Relaxed structures from a DFT study of a free-standing (011) film of 4 cation layers cut from polar orthorhombic (Pca21) Hf0.5Zr0.5O2; polar axis c, Hf and Zr in alternate planes, with 1 × (OH⁻ added on the positive face and H⁺ added on the negative face) per 37 Å² cell

They can include metastable forms, forms that only their symmetry keeps from distorting, and reference structures, such as a clean host or a free molecule. Many lattices were held, and may come from another functional. Learned potentials proposed many of the starting structures, and made any amorphous part.

A film (2 H, 4 Hf, 17 O and 4 Zr atoms), relaxed in r2SCAN+rVV10:
27
Lattice="5.2481 0 0 0.0182 7.1418 0 0 0 22.8" pbc="T T F"
H 4.807 0.006 7.008
O 5.186 6.728 7.789
Hf 0.088 0.141 9.644
O 4.018 1.714 9.587
O 1.315 1.793 9.638
O 0.819 5.262 10.044
O 3.494 4.346 10.061
Zr 5.25 3.354 10.208
Hf 2.729 1.662 11.191
O 3.921 6.907 11.169
Zr 2.418 5.304 11.361
O 1.277 0.136 11.541
O 1.588 3.326 11.846
O 4.401 2.684 11.955
Zr 5.028 6.998 13.035
O 3.813 5.118 13.057
O 3.174 0.918 13.323
O 1.214 5.399 13.328
Hf 0.03 3.567 13.625
O 0.579 1.518 13.967
Hf 2.669 5.186 14.812
Zr 2.35 1.634 14.94
O 3.8 3.288 14.972
O 4.605 6.19 15.069
O 1.396 3.611 15.2
O 2.116 6.933 15.745
H 5.172 6.485 15.792

A film (2 H, 4 Hf, 17 O and 4 Zr atoms), relaxed in r2SCAN+rVV10:
27
Lattice="5.2481 0 0 0.0182 7.1418 0 0 0 22.6" pbc="T T F"
H 0.283 6.171 6.978
O 5.244 6.823 7.613
O 4.076 1.743 9.429
Hf 0.151 0.17 9.473
O 1.379 1.824 9.469
O 3.556 4.375 9.886
O 0.883 5.276 9.859
Zr 0.06 3.37 10.047
Hf 2.784 1.683 11.022
O 3.973 6.927 10.997
Zr 2.475 5.323 11.184
O 1.32 0.153 11.354
O 1.642 3.349 11.679
O 4.45 2.71 11.793
O 3.864 5.141 12.887
Zr 5.077 7.019 12.862
O 3.219 0.934 13.15
O 1.265 5.424 13.156
Hf 0.079 3.593 13.458
O 0.628 1.54 13.793
Hf 2.718 5.21 14.641
Zr 2.397 1.656 14.768
O 3.848 3.309 14.801
O 4.654 6.211 14.898
O 1.445 3.634 15.032
H 5.218 6.509 15.622
O 2.165 6.957 15.573
